Relaxed structures: Mo(110) on YF3(010) (β-YF3 structure)

The metal film is strained to fit the substrate, and the learned potential PET-MAD placed it. DFT then relaxed the substrate's upper half and the film's two nearest planes, with the rest of the film rigid.

The substrate's slab alone (72 F and 24 Y atoms), relaxed in r2SCAN+rVV10:
96
Lattice="4.3468 6.3644 0 -8.6937 6.3644 0 0 0 32.7187" pbc="T T F"
F -0.607 1.011 5.5
F -1.57 4.194 5.5
F 2.777 4.194 5.5
F -4.954 7.376 5.5
F -0.607 7.376 5.5
F -1.57 10.558 5.5
F -3.895 3.318 6.714
F 0.452 3.318 6.714
F -6.976 6.5 6.714
F -2.629 6.5 6.714
F 1.718 6.5 6.714
F -3.895 9.683 6.714
Y -1.827 2.38 6.757
Y -4.697 5.563 6.757
Y -0.35 5.563 6.757
Y -6.174 8.745 6.757
Y -1.827 8.745 6.757
Y -4.697 11.927 6.757
F -0.559 1.054 8.074
F -1.617 4.236 8.074
F 2.73 4.236 8.074
F -4.906 7.418 8.074
F -0.559 7.418 8.074
F -1.617 10.6 8.074
F -2.703 2.139 8.891
F -3.82 5.321 8.892
F 0.527 5.321 8.892
F -7.05 8.503 8.891
F -2.703 8.503 8.891
F -3.82 11.685 8.892
Y 0.281 0.831 10.19
F -0.378 3.042 10.198
Y -2.457 4.013 10.191
Y 1.89 4.013 10.191
F -6.144 6.225 10.197
F -1.797 6.225 10.197
F 2.55 6.225 10.197
Y -4.066 7.196 10.19
Y 0.281 7.196 10.19
F -4.725 9.407 10.198
F -0.378 9.407 10.198
Y -2.457 10.378 10.191
F -2.687 2.126 11.468
F -3.833 5.308 11.468
F 0.514 5.308 11.468
F -7.034 8.49 11.468
F -2.687 8.49 11.468
F -3.833 11.672 11.468
F -0.514 1.056 12.332
F -1.66 4.239 12.332
F 2.687 4.238 12.332
F -4.861 7.421 12.332
F -0.514 7.421 12.332
F -1.66 10.603 12.332
Y -1.892 2.349 13.607
F -3.97 3.32 13.6
F 0.376 3.32 13.6
Y -4.63 5.531 13.607
Y -0.283 5.531 13.607
F -6.898 6.502 13.6
F -2.551 6.502 13.6
F 1.796 6.502 13.6
Y -6.239 8.713 13.607
Y -1.892 8.713 13.607
F -3.971 9.684 13.6
Y -4.63 11.895 13.607
F -0.529 1.04 14.906
F -1.647 4.222 14.906
F 2.7 4.222 14.906
F -4.876 7.404 14.906
F -0.53 7.404 14.906
F -1.647 10.586 14.906
F -2.733 2.123 15.72
F -3.791 5.306 15.72
F 0.556 5.306 15.72
F -7.08 8.488 15.72
F -2.733 8.488 15.72
F -3.791 11.67 15.72
Y 0.347 0.795 17.037
Y -2.524 3.978 17.036
Y 1.823 3.978 17.036
Y -4 7.16 17.037
Y 0.347 7.16 17.037
Y -2.524 10.342 17.036
F -0.456 3.04 17.08
F -6.068 6.222 17.08
F -1.721 6.222 17.08
F 2.625 6.222 17.08
F -4.803 9.405 17.08
F -0.456 9.405 17.08
F -2.781 2.165 18.293
F -3.743 5.347 18.293
F 0.603 5.347 18.293
F -7.128 8.529 18.293
F -2.781 8.529 18.293
F -3.743 11.711 18.293

The strained film alone (48 Mo atoms), relaxed in r2SCAN+rVV10:
48
Lattice="4.3468 6.3644 0 -8.6937 6.3644 0 0 0 32.7187" pbc="T T F"
Mo -0.054 3.029 20.662
Mo -2.227 4.62 20.662
Mo 0.671 5.681 20.662
Mo -4.401 6.212 20.662
Mo 3.569 6.742 20.662
Mo -1.503 7.272 20.662
Mo -6.574 7.803 20.662
Mo 1.395 8.333 20.662
Mo -3.676 8.863 20.662
Mo -0.778 9.924 20.662
Mo -5.85 10.454 20.662
Mo -2.952 11.515 20.662
Mo -1.504 2.499 22.796
Mo 1.394 3.559 22.796
Mo -3.677 4.09 22.796
Mo -0.78 5.15 22.796
Mo -5.851 5.681 22.796
Mo 2.118 6.211 22.796
Mo -2.953 6.741 22.796
Mo -8.024 7.272 22.796
Mo -0.055 7.802 22.796
Mo -5.126 8.333 22.796
Mo -2.229 9.393 22.796
Mo -4.402 10.984 22.796
Mo -0.053 3.03 25.024
Mo -2.227 4.621 25.024
Mo 0.671 5.681 25.024
Mo -4.4 6.212 25.024
Mo 3.569 6.742 25.024
Mo -1.502 7.273 25.024
Mo -6.574 7.803 25.024
Mo 1.396 8.333 25.024
Mo -3.676 8.864 25.024
Mo -0.778 9.924 25.024
Mo -5.849 10.455 25.024
Mo -2.951 11.515 25.024
Mo -1.502 2.499 27.247
Mo 1.396 3.56 27.247
Mo -3.676 4.09 27.247
Mo -0.778 5.151 27.247
Mo -5.849 5.681 27.247
Mo 2.12 6.212 27.247
Mo -2.951 6.742 27.247
Mo -8.022 7.273 27.247
Mo -0.053 7.803 27.247
Mo -5.125 8.333 27.247
Mo -2.227 9.394 27.247
Mo -4.4 10.985 27.247
